Relaxed structures: amorphous In66Hf28Zn6 oxide

A learned potential made each cell by melting and quenching, and DFT then relaxed it at 0 K.

A cell of the glass, with its volume free (Hf11In26O63Zn2), relaxed in r2SCAN+rVV10:
102
Lattice="11.0263 0 0 0 11.0263 0 0 0 11.0263" pbc="T T T"
O 2.023 8.65 0.015
Hf 5.111 0.19 0.11
O 9.787 8.368 0.126
O 7.447 3.221 0.165
O 6.772 9.788 0.188
In 10.376 10.36 0.457
O 3.725 4.648 0.568
In 8.279 5.028 0.655
O 4.585 2.022 0.941
O 1.603 6.215 0.866
O 4.386 7.509 0.967
In 10.722 6.886 1.311
In 8.514 1.829 1.507
In 5.545 3.765 1.466
O 6.643 0.884 1.646
O 6.444 5.587 1.596
O 2.129 2.883 1.728
O 10.414 2.598 1.946
Zn 1.903 9.129 1.898
O 4.405 10.329 1.93
O 6.814 8.065 2.07
O 0.809 10.728 2.134
In 2.401 4.879 2.245
In 7.336 10.031 2.286
O 9.231 10.781 2.276
O 9.235 5.778 2.38
In 4.694 8.452 2.796
In 1.193 1.553 2.941
O 8.136 3.46 2.939
O 0.08 8.22 2.887
In 4.998 0.895 3.166
O 2.759 8.145 3.315
Hf 10.131 4.013 3.382
O 0.656 5.386 3.367
In 7.308 6.388 3.358
O 5.412 2.926 3.478
In 10.401 9.926 3.819
O 3.493 4.955 4.018
O 6.466 10.692 4.123
O 3.073 1.212 4.195
In 1.28 7.175 4.341
O 0.342 2.681 4.464
O 5.528 7.631 4.474
O 8.459 7.421 4.741
In 7.199 3.358 4.845
O 6.374 5.238 4.934
In 3.929 3.059 4.994
O 9.367 4.428 5.293
O 0.837 10.277 5.251
O 8.612 1.901 5.38
Hf 4.468 6.124 5.414
O 8.995 10.115 5.443
Hf 7.399 0.348 5.902
O 5.864 1.866 5.931
O 2.631 6.848 6.046
O 0.087 7.572 5.985
In 7.046 8.128 6.049
In 2.274 0.401 6.197
In 9.542 6.255 6.189
In 10.378 2.718 6.357
O 4.349 4.513 6.651
O 3.177 2.177 6.8
O 6.216 9.862 6.832
In 10.502 10.109 6.983
O 5.291 7.148 7.063
O 0.682 4.26 7.159
O 0.338 1.048 7.28
O 7.962 6.704 7.467
Hf 1.416 7.256 7.637
O 3.435 10.378 7.65
O 8.062 0.823 7.784
In 2.64 4.001 7.804
In 5.169 2.23 7.901
O 6.744 3.7 8.145
Hf 4.845 8.889 8.14
O 0.989 9.154 8.077
O 10.571 6.445 8.273
In 6.292 5.684 8.373
O 9.202 9.375 8.402
O 9.782 3.137 8.607
O 3.034 7.943 8.749
O 1.933 5.687 9.055
O 6.639 8.538 9.085
Zn 0.018 1.554 9.21
O 3.983 3.299 9.235
Hf 0.052 4.624 9.212
In 7.93 2.39 9.276
In 9.068 7.536 9.272
In 7.657 10.436 9.3
O 6.052 1.031 9.487
Hf 2.333 9.971 9.53
O 1.232 3.069 9.815
O 4.989 6.515 9.762
O 4.459 9.564 10.032
O 0.65 11.006 10.061
O 7.593 6.417 10.261
O 3.179 0.699 10.379
O 8.987 0.81 10.572
Hf 3.093 6.79 10.605
O 10.137 5.367 10.795
Hf 2.955 2.678 10.878
Hf 6.163 7.742 11.013

A cell of the glass, with its volume free (Hf11In26O63Zn2), relaxed in r2SCAN+rVV10:
102
Lattice="10.9855 0 0 0 10.9855 0 0 0 10.9855" pbc="T T T"
O 2.026 4.545 0.012
In 4.083 1.016 0.337
In 3.988 5.638 0.54
O 2.92 7.516 0.522
O 5.64 9.118 0.471
O 6.195 0.875 0.585
O 5.992 5.986 0.595
In 0.012 4.05 0.658
In 7.877 2.358 0.799
O 0.344 6.228 0.837
In 9.696 7.657 0.759
In 10.329 10.838 0.899
O 8.659 9.55 0.975
O 10.132 2.169 1.254
O 3.387 10.466 1.672
O 3.019 2.189 1.817
O 0.3 8.801 1.791
O 7.764 4.096 2.024
Hf 7.004 5.982 2.305
In 1.691 7.235 2.312
O 8.893 6.647 2.387
O 3.15 5.631 2.478
In 4.887 9.26 2.466
O 0.113 0.28 2.784
O 0.012 4.083 2.818
O 8.194 1.492 2.928
In 2.188 0.594 2.976
In 3.842 3.571 3.017
Hf 10.28 2.218 3.347
O 5.548 4.846 3.284
O 5.928 7.534 3.279
O 3.238 8.301 3.678
O 6.119 10.426 3.68
In 10.745 9.122 3.761
In 7.103 3.409 3.901
In 9.947 5.476 3.97
O 0.431 7.118 4.147
O 8.755 9.12 4.109
In 4.174 6.419 4.241
Hf 7.983 10.916 4.174
O 5.252 2.439 4.287
O 1.059 2.043 4.541
O 3.309 0.141 4.617
O 9.113 3.384 4.596
O 7.872 5.877 4.576
Zn 7.391 7.866 4.58
O 3.217 4.338 4.799
O 9.739 0.807 5.054
O 1.025 10.003 5.059
In 5.193 0.618 5.309
Hf 2.925 9.354 5.614
In 1.594 3.644 5.887
O 0.07 5.017 5.857
O 7.231 0.317 6.024
O 5.223 5.935 5.956
O 6.94 3.699 6.101
Hf 0.646 0.728 6.232
In 4.775 3.697 6.186
O 2.861 7.341 6.194
In 8.533 2.163 6.34
O 4.815 9.706 6.269
In 0.85 6.813 6.434
Hf 7.223 5.757 6.591
O 7.281 7.878 6.563
O 4.897 1.793 7.145
O 10.436 2.583 7.169
O 10.755 8.315 7.234
O 2.161 10.451 7.195
O 1.965 2.068 7.262
O 3.181 4.447 7.36
O 8.932 5.815 7.643
Hf 6.372 9.447 7.607
O 10.483 0.075 7.727
In 4.198 6.495 7.781
Zn 3.352 0.864 8.153
In 10.21 4.347 8.316
O 6.167 5.376 8.275
O 8.185 2.122 8.357
O 0.95 5.506 8.497
In 9.219 7.76 8.549
O 5.192 8.193 8.585
In 0.892 9.587 8.73
In 6.132 2.042 8.914
O 2.386 8.077 8.936
O 7.967 9.371 8.923
O 6.009 10.921 8.993
Hf 10.085 1.455 9.13
Hf 2.439 3.705 9.134
O 3.458 5.659 9.521
O 0.552 2.892 9.574
O 3.893 2.457 9.679
O 3.243 10.805 9.8
O 10.903 8.033 9.937
In 7.34 5.191 10.019
O 0.312 0.078 10.129
Hf 1.493 6.638 10.104
O 9.312 4.163 10.245
In 3.949 8.918 10.168
O 8.35 6.954 10.294
O 8.677 0.792 10.532
O 6.537 3.335 10.463
Hf 7.184 10.241 10.681

A cell of the glass, with its volume free (Hf11In26O64Zn3), relaxed in r2SCAN+rVV10:
104
Lattice="11.0668 0 0 0 11.0668 0 0 0 11.0668" pbc="T T T"
O 3.359 7.139 -0.001
In 4.734 8.86 0.083
In 7.375 6.332 0.515
O 10.193 1.233 0.561
In 2.937 3.172 0.614
O 5.531 10.809 0.562
In 8.295 2.187 0.713
O 3.374 1.208 0.788
In 10.851 5.121 0.792
O 6.635 8.217 0.772
In 1.869 8.531 0.757
O 1.032 10.528 0.865
O 0.965 2.797 0.986
In 7.301 10.081 1.459
In 3.891 5.941 1.613
O 1.016 6.714 1.659
O 9.469 9.865 1.837
O 5.903 5.615 1.928
O 8.92 6.278 1.923
O 3.584 9.272 1.933
In 10.188 7.917 1.959
In 0.736 1.119 2.181
O 7.816 0.974 2.396
O 8.228 3.512 2.393
O 2.907 4.3 2.41
In 4.157 0.325 2.485
O 10.894 4.63 2.83
O 5.128 2.185 3.057
O 2.382 1.325 3.477
Hf 9.014 4.98 3.538
O 3.072 6.71 3.453
O 7.254 9.862 3.506
Hf 1.222 5.854 3.748
Hf 7.012 2.387 3.753
O 10.74 7.334 3.84
Hf 9.114 11.006 3.806
O 11.024 0.422 3.975
In 5.953 5.788 4.01
In 3.433 3.19 4.132
O 5.526 7.778 4.236
In 3.593 8.61 4.218
O 7.256 4.252 4.547
O 8.05 6.674 4.501
O 1.696 9.513 4.453
O 4.145 10.652 4.53
O 8.542 1.493 4.878
Hf 7.196 8.542 4.944
O 1.84 4.368 5.028
O 9.284 9.424 5.083
Hf 2.043 0.335 5.335
O 9.987 4.705 5.33
O 4.621 4.818 5.313
Hf 0.162 8.517 5.459
O 1.255 6.823 5.647
O 6.223 2.073 5.656
O 3.523 1.89 5.755
In 5.156 0.327 6.312
In 3.098 5.957 6.315
O 6.732 9.905 6.341
O 3.649 8.041 6.352
In 8.788 6 6.478
O 1.026 1.86 6.589
Zn 5.784 3.792 6.583
In 0.27 3.96 6.736
O 0.833 10.026 6.783
In 7.943 1.92 6.979
O 7.336 7.445 6.957
O 10.01 7.884 7.019
O 3.232 10.976 7.209
O 7.683 4.044 7.401
In 8.562 9.468 7.421
O 9.114 0.373 7.558
Zn 10.99 0.571 7.559
In 2.945 2.534 7.648
O 2.071 4.585 7.735
In 2.591 9.042 7.848
O 6.238 1.032 8.036
O 10.061 5.446 8.042
O 4.722 3.417 8.12
O 4.139 6.214 8.249
In 5.889 7.228 8.375
O 10.116 2.926 8.451
O 1.522 7.348 8.82
In 10.467 7.361 9.093
O 5.661 9.077 9.234
Hf 8.675 4.416 9.258
O 9.259 9.15 9.344
O 0.266 0.4 9.51
Hf 2.587 5.733 9.462
O 2.176 2.23 9.582
O 6.798 5.708 9.615
Zn 5.589 3.997 9.692
In 6.405 11.03 9.673
O 2.928 9.487 9.949
Hf 0.126 2.474 10.151
O 7.247 3.093 10.209
O 1.079 4.644 10.276
In 2.317 0.286 10.352
O 9.297 6.109 10.413
O 3.992 4.641 10.734
O 8.136 0.071 10.784
Hf 10.113 10.362 10.801
O 9.666 3.649 10.909
O 10.939 8.416 11.05

A cell of the glass, with its volume free (Hf11In26O63Zn2), relaxed in r2SCAN+rVV10:
102
Lattice="10.9642 0 0 0 10.9642 0 0 0 10.9642" pbc="T T T"
O 6.133 4.698 0.005
Hf 10.044 6.896 0.006
Hf 9.87 3.729 0.172
O 3.13 4.08 0.202
Hf 4.676 0.186 0.298
O 2.824 1.139 0.624
O 8.815 8.476 0.579
O 0.357 5.279 0.746
O 6.401 7.554 0.675
O 8.761 5.513 0.833
In 9.247 10.562 0.847
O 3.407 9.576 1.034
O 0.336 10.776 1.13
In 1.422 8.839 1.27
In 4.44 7.741 1.477
Hf 6.856 5.623 1.611
O 2.45 6.954 1.627
O 10.162 2.488 1.764
In 3.179 2.9 1.858
O 10.752 7.603 1.936
O 5.334 0.382 2.135
O 5.006 5.944 2.387
O 7.442 3.929 2.687
In 0.447 1.009 2.845
In 0.973 5.995 2.801
O 8.384 10.103 2.764
In 9.027 8.104 2.932
In 3.412 10.607 3.119
O 2.118 4.28 3.235
O 4.604 3.257 3.311
O 7.482 6.833 3.302
O 1.706 9.402 3.277
O 2.427 1.472 3.374
In 9.393 3.579 3.445
O 4.69 9.013 3.53
In 6.502 10.154 3.559
O 10.12 5.458 3.74
In 3.96 5.17 3.945
In 6.417 2.643 3.993
O 10.743 10.692 4.336
O 10.906 2.423 4.381
O 5.982 0.788 4.791
O 1.58 6.901 4.798
O 8.447 2.419 4.918
O 9.898 8.161 4.853
In 1.837 3.061 5.044
In 6.803 6.218 5.135
Hf 0.855 9.047 5.106
O 4.824 6.62 5.189
O 6.376 4.151 5.616
O 6.528 9.253 5.564
In 10.403 6.195 5.652
In 4.433 8.58 5.715
Hf 10.173 1.016 5.814
O 3.313 4.427 5.846
O 2.631 9.807 5.778
O 8.337 0.198 6.136
O 1.376 1.349 6.233
O 0.829 4.549 6.269
In 8.562 9.114 6.428
O 8.181 7.03 6.464
Zn 4.792 3.509 6.749
Hf 6.231 0.218 6.753
O 4.494 1.566 6.761
In 8.023 3.279 6.802
Hf 2.253 6.066 6.819
O 10.68 10.005 6.774
O 9.384 4.881 6.929
O 0.66 7.484 7.05
Hf 2.886 0.456 7.224
O 3.657 7.365 7.436
O 4.637 10.045 7.401
O 9.821 2.166 7.55
O 6.984 1.761 7.921
In 0.141 3.872 8.163
O 7.533 9.899 8.212
Hf 8.411 6.129 8.29
O 7.223 4.55 8.377
O 4.651 4.065 8.564
O 1.813 5.271 8.621
In 0.232 8.981 8.592
O 2.412 1.698 8.733
O 2.143 10.046 8.813
In 8.642 0.777 8.926
O 6.694 7.185 8.882
In 3.791 8.747 8.982
O 9.244 7.83 9.172
In 5.261 5.809 9.423
O 9.892 5.259 9.504
Zn 3.466 2.972 9.645
In 6.536 3.061 9.715
O 10.36 10.744 9.651
O 0.314 2.856 10.036
Hf 7.241 8.792 10.087
O 5.322 9.609 10.11
In 1.166 0.89 10.201
O 5.061 1.804 10.261
O 8.493 2.554 10.257
O 3.849 7.071 10.281
O 0.849 7.859 10.351
In 2.137 5.829 10.667
O 7.586 10.82 10.689

A cell of the glass, with its volume free (Hf11In26O64Zn3), relaxed in r2SCAN+rVV10:
104
Lattice="11.0889 0 0 0 11.0889 0 0 0 11.0889" pbc="T T T"
O 7.021 4.849 0.039
O 9.837 0.497 0.127
In 3.549 8.18 0.23
O 4.888 3.341 0.418
In 11.049 7.149 0.529
O 7.42 9.76 0.464
O 4.024 0.511 0.84
O 1.92 3.932 0.889
Hf 3.233 2.427 1.027
Hf 5.982 10.989 1.123
O 9.339 6.015 1.206
O 1.545 0.916 1.521
O 9.898 3.429 1.536
In 5.535 5.272 1.461
O 9.65 8.596 1.548
In 8.832 1.674 1.59
O 2.965 8.609 2.11
O 6.817 1.384 2.184
O 0.804 6.315 2.307
O 6.323 7.039 2.323
Zn 8.271 7.078 2.377
Zn 2.276 4.897 2.453
In 2.927 10.658 2.494
O 5.145 10.153 2.75
O 3.63 2.203 3.011
In 10.58 4.676 3.041
O 9.387 0.612 3.291
O 5.833 4.222 3.281
O 0.819 9.344 3.312
In 9.804 9.716 3.31
O 3.413 6.113 3.397
Hf 1.909 7.587 3.557
In 6.122 8.603 3.635
O 9.03 5.87 3.849
In 5.667 2.138 3.906
O 1.36 3.757 3.856
O 8.209 8.463 3.985
O 2.807 0.144 4.481
Hf 2.345 2.225 4.667
O 9.886 3.45 4.675
In 4.662 5.193 4.784
O 0.676 6.621 4.983
In 9.376 1.458 5.233
O 7.326 2.517 5.249
In 8.028 4.482 5.155
O 0.521 1.081 5.294
In 9.729 7.251 5.297
O 2.64 8.466 5.302
In 1.167 10.113 5.308
O 5.299 0.59 5.379
O 4.106 3.189 5.375
O 10.314 9.348 5.448
O 6.481 5.745 5.645
O 5.471 8.628 5.585
In 4.083 10.121 6.154
In 11.068 3.997 6.346
O 8.323 0.092 6.411
O 9.466 5.463 6.538
O 1.901 2.843 6.7
O 3.724 5.711 6.657
In 1.941 6.875 6.721
In 6.631 7.427 6.734
In 6.515 1.1 6.923
O 10.111 2.265 7.224
O 8.627 7.785 7.185
O 2.186 10.536 7.199
In 9.449 9.723 7.353
In 0.871 1.19 7.509
In 3.823 3.639 7.463
O 0.214 7.996 7.655
O 0.697 5.342 7.757
O 5.215 10.551 8.034
O 2.993 7.94 8.303
O 7.402 2.232 8.352
Hf 10.063 6.352 8.397
O 4.732 2.067 8.474
O 10.949 10.739 8.549
O 5.608 4.613 8.698
O 6.067 7.499 8.737
In 4.104 6.246 8.97
Hf 1.349 9.007 9.048
In 9.198 1.532 9.095
O 2.98 4.542 9.117
O 8.603 5.169 9.092
O 8.344 10.291 9.101
In 6.467 9.47 9.401
Zn 6.895 5.915 9.462
Hf 4.137 0.475 9.664
O 0.138 2.188 9.651
Hf 6.244 3.013 9.901
In 1.277 3.971 9.926
O 9.724 7.832 9.873
O 2.434 10.468 9.911
O 2.585 1.843 10.205
O 10.845 5.346 10.231
O 5.994 0.97 10.421
O 1.709 7.529 10.501
O 8.222 2.63 10.724
O 4.865 9.646 10.668
Hf 0.879 0.547 10.803
O 0.337 9.64 10.858
Hf 9.357 9.584 10.864
Hf 9.062 4.536 11.04
O 4.533 6.419 11.052

A cell of the glass, with its volume free (Hf11In26O63Zn2), relaxed in r2SCAN+rVV10:
102
Lattice="11.0562 0 0 0 11.0562 0 0 0 11.0562" pbc="T T T"
Hf 4.048 0.383 0.141
O 9.372 3.742 0.125
O 2.458 5.742 0.063
In 1.018 9.915 0.093
O 8.585 6.515 0.299
O 4.645 9.345 0.283
O 5.535 6.523 0.364
O 8.24 1.268 0.7
O 8.175 9.599 0.918
In 2.647 3.768 1.042
Hf 10.174 2.123 1.232
O 7.033 4.225 1.202
O 11.034 8.495 1.192
O 2.951 1.733 1.341
In 1.141 6.791 1.44
O 2.583 10.326 1.42
O 0.648 3.397 1.531
Hf 8.857 5.02 1.744
O 5.102 0.199 1.857
In 9.083 8.068 1.946
O 3.058 7.692 1.973
In 7.115 11.026 2.028
Hf 5.732 5.464 2.128
O 4.213 4.225 2.277
Hf 4.4 9.284 2.391
O 10.952 0.79 2.523
O 10.339 6.221 2.517
O 7.605 6.3 2.785
O 9.541 3.442 2.869
O 1.817 5.312 2.91
In 2.097 0.681 2.955
O 6.319 9.422 3.243
O 5.062 6.974 3.418
Hf 0.485 3.931 3.584
O 7.904 0.862 3.792
O 3.332 10.158 3.858
O 6.168 4.346 4.027
In 2.97 6.701 3.996
O 9.162 8.739 3.967
O 2.101 2.678 4.158
In 4.066 3.593 4.293
In 10.041 0.674 4.369
Zn 6.91 2.522 4.391
O 1.182 7.943 4.415
In 10.355 7.141 4.736
In 6.573 6.406 4.778
O 5.034 1.874 4.907
In 7.461 9.891 4.917
O 1.034 0.097 4.951
O 10.676 2.571 5.089
O 11 5.173 5.069
O 3.594 5.235 5.433
Hf 2.208 9.419 5.396
Zn 9.428 4.128 5.542
O 8.541 6.009 5.571
O 3.578 7.911 5.691
O 9.097 10.902 6.032
O 7.949 3.004 6.057
In 1.278 1.932 6.199
O 6.923 8.323 6.18
O 6.408 10.978 6.52
O 3.479 10.489 6.595
Hf 4.65 1.017 6.666
O 6.085 5.933 6.849
Hf 3.932 6.464 7.102
O 9.954 7.973 7.053
Hf 8.152 7.155 7.239
In 7.965 1.234 7.34
O 1.274 9.248 7.285
O 3.009 2.101 7.361
In 10.391 10.11 7.482
In 6.907 4.131 7.56
O 0.098 0.948 7.659
O 5.797 2.362 7.729
O 1.984 6.53 7.685
In 6.158 9.53 8.238
O 0.495 3.513 8.255
O 3.901 4.958 8.474
O 8.374 5.536 8.469
O 4.458 8.02 8.501
In 3.034 9.692 8.517
In 0.484 7.646 8.643
O 8.065 10.643 8.654
O 8.366 2.703 8.819
O 4.777 10.937 8.926
O 7.253 7.87 8.979
In 4.396 3.096 9.126
In 1.85 4.976 9.109
In 9.872 4.251 9.205
In 1.142 1.712 9.27
O 10.566 9.454 9.518
O 6.309 4.438 9.615
O 0.002 5.922 9.707
O 2.315 0.109 9.905
O 2.036 8.394 9.992
O 2.503 3.127 10.075
Hf 7.08 6.265 10.151
In 9.053 10.623 10.44
O 5.255 1.988 10.682
In 7.199 2.784 10.677
O 10.818 0.908 10.771
In 3.767 7.495 10.784
